Relaxed structures: Fd-3m Si(111) on I41/amd HfSiO4(100)

6 cells of Si(111) on 2 of HfSiO4(100), with [1-21] along [010]; the film is strained by +3.5% and −1.4% in the plane and −0.4% along its normal. The learned potential PET-MAD placed the film on the substrate, for up to three pairs of terminations. DFT then relaxed up to 6 Å on each side of the interface, with the rest of the substrate held and the rest of the film rigid, and the same atoms of each slab alone.

The interface (H6Hf24O96Si120), relaxed in r2SCAN+rVV10:
246
Lattice="0 6.557 0 -11.925 0 0 0 0 57.6" pbc="T T F"
O -6.214 0.001 6.513
O -0.252 0.001 6.513
O -7.203 3.277 6.513
O -1.241 3.277 6.513
O -8.563 1.182 7.566
O -2.6 1.182 7.566
O -10.816 2.094 7.564
O -4.853 2.094 7.564
Si -5.999 3.277 7.569
Si -0.037 3.277 7.569
O -10.817 4.462 7.564
O -4.854 4.462 7.564
O -8.564 5.371 7.564
O -2.601 5.371 7.564
Si -7.418 6.555 7.57
Si -1.455 6.555 7.57
Hf -8.875 3.277 7.747
Hf -2.912 3.277 7.747
Hf -10.506 6.556 7.746
Hf -4.543 6.556 7.746
O -6.978 3.279 8.918
O -1.015 3.279 8.918
O -6.438 6.555 8.918
O -0.475 6.555 8.918
O -9.338 3.279 9.765
O -3.375 3.279 9.765
O -10.043 6.555 9.766
O -4.08 6.555 9.766
Hf -5.984 0 10.97
Hf -0.022 0 10.97
O -7.882 1.214 10.981
O -1.919 1.214 10.981
O -11.498 2.063 10.982
O -5.535 2.063 10.982
Si -10.425 3.277 10.979
Hf -7.432 3.279 10.97
Si -4.463 3.277 10.979
Hf -1.469 3.279 10.97
O -11.497 4.492 10.982
O -5.534 4.492 10.982
O -7.881 5.342 10.981
O -1.919 5.342 10.981
Si -8.953 6.556 10.978
Si -2.991 6.556 10.978
O -10.021 0 12.193
O -4.058 0 12.193
O -9.358 3.279 12.193
O -3.395 3.279 12.193
O -6.376 0 13.045
O -0.414 0 13.045
O -7.039 3.279 13.045
O -1.077 3.279 13.045
Hf -10.434 0 14.258
Si -7.453 0 14.258
Hf -4.472 0 14.258
Si -1.491 0 14.258
O -8.53 1.213 14.258
O -2.567 1.213 14.258
O -10.848 2.065 14.258
O -4.886 2.065 14.258
Hf -8.944 3.279 14.258
Si -5.963 3.279 14.258
Hf -2.981 3.279 14.258
Si 0 3.279 14.258
O -10.848 4.492 14.258
O -4.886 4.492 14.258
O -8.53 5.344 14.258
O -2.567 5.344 14.258
O -6.376 0 15.472
O -0.414 0 15.472
O -7.039 3.279 15.472
O -1.077 3.279 15.472
O -10.021 0 16.323
O -4.058 0 16.323
O -9.358 3.279 16.323
O -3.395 3.279 16.323
Si -8.944 0 17.537
Hf -5.963 0 17.537
Si -2.981 0 17.537
Hf 0 0 17.537
O -7.867 1.213 17.537
O -1.904 1.213 17.537
O -11.511 2.065 17.537
O -5.549 2.065 17.537
Si -10.434 3.279 17.537
Hf -7.453 3.279 17.537
Si -4.472 3.279 17.537
Hf -1.491 3.279 17.537
O -11.511 4.492 17.537
O -5.549 4.492 17.537
O -7.867 5.344 17.537
O -1.904 5.344 17.537
O -10.021 0 18.75
O -4.058 0 18.75
O -9.358 3.279 18.75
O -3.395 3.279 18.75
O -6.376 0 19.602
O -0.414 0 19.602
O -7.039 3.279 19.602
O -1.077 3.279 19.602
O -8.532 1.208 20.839
O -2.569 1.21 20.811
O -10.843 2.067 20.834
O -4.886 2.063 20.812
Si -11.923 3.275 20.807
Hf -8.936 3.277 20.846
Si -5.961 3.277 20.815
Hf -2.991 3.276 20.816
O -10.846 4.487 20.839
O -4.883 4.489 20.811
O -8.535 5.346 20.834
O -2.567 5.342 20.812
Hf -10.442 6.556 20.846
Si -7.455 6.554 20.807
Hf -4.462 6.555 20.816
Si -1.492 6.556 20.815
O -0.425 0.003 22.03
O -7.028 3.281 22.03
O -1.089 3.267 22.004
O -6.364 6.545 22.004
O -4.059 0 22.898
O -3.394 3.279 22.898
O -9.345 3.275 22.968
O -10.033 6.553 22.969
Hf -5.957 0.003 24.036
O -7.802 1.228 24.029
Hf -1.495 3.282 24.037
O -11.575 4.506 24.029
Si -8.876 0.015 24.096
Si -3.013 0.001 24.143
Hf -0.051 0.002 24.145
O -1.945 1.216 24.113
O -11.556 2.061 24.063
O -5.496 2.061 24.076
Si -10.501 3.294 24.096
Hf -7.401 3.281 24.145
Si -4.439 3.28 24.143
O -5.507 4.495 24.113
O -7.821 5.34 24.063
O -1.956 5.34 24.076
O -4.177 0.018 25.313
O -3.275 3.296 25.314
O -9.708 0.086 25.47
O -9.668 3.364 25.47
Si -6.775 3.219 26.843
Si -0.676 6.498 26.843
Si -8.938 0.021 27.095
Si -10.438 3.3 27.095
Si -2.833 3.277 27.066
Si -4.618 6.555 27.066
Si -0.693 2.241 27.43
Si -6.758 5.519 27.431
Si -4.825 2.231 27.763
Si -2.626 5.51 27.764
Si -8.594 2.184 27.912
Si -10.782 5.463 27.912
Si -0.733 2.237 29.917
Si -6.717 5.515 29.917
Si -4.729 2.214 30.101
Si -2.721 5.493 30.102
Si -8.675 2.188 30.212
Si -10.7 5.467 30.212
Si -6.685 1.116 30.849
Si -10.706 1.169 30.834
Si -2.71 1.18 30.796
Si -8.669 4.447 30.834
Si -0.765 4.396 30.849
Si -4.739 4.457 30.796
Si -10.681 1.169 33.182
Si -6.706 1.169 33.182
Si -2.731 1.169 33.182
Si -8.694 4.448 33.182
Si -4.719 4.448 33.182
Si -0.744 4.448 33.182
Si -8.694 0.104 33.952
Si -4.719 0.104 33.952
Si -0.744 0.104 33.952
Si -10.681 3.382 33.952
Si -6.706 3.382 33.952
Si -2.731 3.382 33.952
Si -8.694 0.076 36.306
Si -4.719 0.076 36.306
Si -0.744 0.076 36.306
Si -10.681 3.355 36.306
Si -6.706 3.355 36.306
Si -2.731 3.355 36.306
Si -8.694 2.29 37.076
Si -4.719 2.29 37.076
Si -0.744 2.29 37.076
Si -10.681 5.568 37.076
Si -6.706 5.568 37.076
Si -2.731 5.568 37.076
Si -8.694 2.262 39.429
Si -4.719 2.262 39.429
Si -0.744 2.262 39.429
Si -10.681 5.54 39.429
Si -6.706 5.54 39.429
Si -2.731 5.54 39.429
Si -10.681 1.197 40.199
Si -6.706 1.197 40.199
Si -2.731 1.197 40.199
Si -8.694 4.475 40.199
Si -4.719 4.475 40.199
Si -0.744 4.475 40.199
Si -10.681 1.169 42.553
Si -6.706 1.169 42.553
Si -2.731 1.169 42.553
Si -8.694 4.448 42.553
Si -4.719 4.448 42.553
Si -0.744 4.448 42.553
Si -8.694 0.104 43.323
Si -4.719 0.104 43.323
Si -0.744 0.104 43.323
Si -10.681 3.382 43.323
Si -6.706 3.382 43.323
Si -2.731 3.382 43.323
Si -8.688 0.124 45.671
Si -4.713 0.124 45.671
Si -0.738 0.124 45.671
Si -10.676 3.403 45.671
Si -6.701 3.403 45.671
Si -2.726 3.403 45.671
Si -8.688 2.344 46.437
Si -4.713 2.344 46.437
Si -0.738 2.344 46.437
Si -10.676 5.622 46.437
Si -6.701 5.622 46.437
Si -2.726 5.622 46.437
Si -8.685 2.35 48.788
Si -4.71 2.35 48.788
Si -0.736 2.35 48.788
Si -10.673 5.628 48.788
Si -6.698 5.628 48.788
Si -2.723 5.628 48.788
Si -10.673 1.291 49.527
Si -6.698 1.291 49.527
Si -2.723 1.291 49.527
Si -8.685 4.57 49.527
Si -4.71 4.57 49.527
Si -0.735 4.57 49.527
H -10.671 1.308 51.022
H -6.696 1.308 51.022
H -2.72 1.308 51.022
H -8.683 4.586 51.022
H -4.708 4.586 51.022
H -0.733 4.586 51.022

The strained slab of Fd-3m Si(111) alone (H6Si96), relaxed in r2SCAN+rVV10:
102
Lattice="0 6.557 0 -11.925 0 0 0 0 38.4" pbc="T T F"
Si -10.686 3.236 7.246
Si -6.71 3.237 7.246
Si -2.735 3.236 7.246
Si -8.698 6.515 7.246
Si -4.723 6.516 7.246
Si -0.748 6.514 7.246
Si -8.698 2.177 7.833
Si -4.723 2.178 7.833
Si -0.748 2.176 7.833
Si -10.685 5.455 7.833
Si -6.71 5.456 7.833
Si -2.736 5.455 7.833
Si -8.691 2.215 10.214
Si -4.716 2.215 10.214
Si -0.741 2.214 10.214
Si -10.678 5.493 10.214
Si -6.703 5.494 10.214
Si -2.728 5.493 10.214
Si -10.678 1.154 10.972
Si -6.703 1.155 10.972
Si -2.728 1.155 10.972
Si -8.691 4.433 10.972
Si -4.716 4.434 10.972
Si -0.741 4.433 10.972
Si -10.676 1.154 13.336
Si -6.701 1.154 13.336
Si -2.726 1.154 13.336
Si -8.689 4.433 13.336
Si -4.714 4.433 13.336
Si -0.739 4.433 13.336
Si -8.689 0.089 14.105
Si -4.714 0.089 14.105
Si -0.739 0.089 14.105
Si -10.676 3.367 14.105
Si -6.701 3.367 14.105
Si -2.726 3.367 14.105
Si -8.689 0.061 16.459
Si -4.714 0.061 16.459
Si -0.739 0.061 16.459
Si -10.676 3.34 16.459
Si -6.701 3.34 16.459
Si -2.726 3.34 16.459
Si -8.689 2.275 17.229
Si -4.714 2.275 17.229
Si -0.739 2.275 17.229
Si -10.676 5.553 17.229
Si -6.701 5.553 17.229
Si -2.726 5.553 17.229
Si -8.689 2.247 19.582
Si -4.714 2.247 19.582
Si -0.739 2.247 19.582
Si -10.676 5.526 19.582
Si -6.701 5.526 19.582
Si -2.726 5.526 19.582
Si -10.676 1.182 20.352
Si -6.701 1.182 20.352
Si -2.726 1.182 20.352
Si -8.689 4.46 20.352
Si -4.714 4.46 20.352
Si -0.739 4.46 20.352
Si -10.676 1.154 22.706
Si -6.701 1.154 22.706
Si -2.726 1.154 22.706
Si -8.689 4.433 22.706
Si -4.714 4.433 22.706
Si -0.739 4.433 22.706
Si -8.689 0.089 23.476
Si -4.714 0.089 23.476
Si -0.739 0.089 23.476
Si -10.676 3.367 23.476
Si -6.701 3.367 23.476
Si -2.726 3.367 23.476
Si -8.683 0.109 25.824
Si -4.708 0.109 25.824
Si -0.733 0.109 25.824
Si -10.671 3.388 25.824
Si -6.696 3.388 25.824
Si -2.721 3.388 25.824
Si -8.683 2.329 26.59
Si -4.708 2.329 26.59
Si -0.733 2.329 26.59
Si -10.671 5.607 26.59
Si -6.696 5.607 26.59
Si -2.72 5.607 26.59
Si -8.68 2.335 28.941
Si -4.705 2.335 28.941
Si -0.73 2.335 28.941
Si -10.668 5.613 28.941
Si -6.693 5.613 28.941
Si -2.718 5.613 28.941
Si -10.668 1.276 29.68
Si -6.693 1.276 29.68
Si -2.718 1.276 29.68
Si -8.68 4.555 29.68
Si -4.705 4.555 29.68
Si -0.73 4.555 29.68
H -10.665 1.293 31.175
H -6.69 1.293 31.175
H -2.715 1.293 31.175
H -8.678 4.571 31.175
H -4.703 4.571 31.175
H -0.728 4.571 31.175
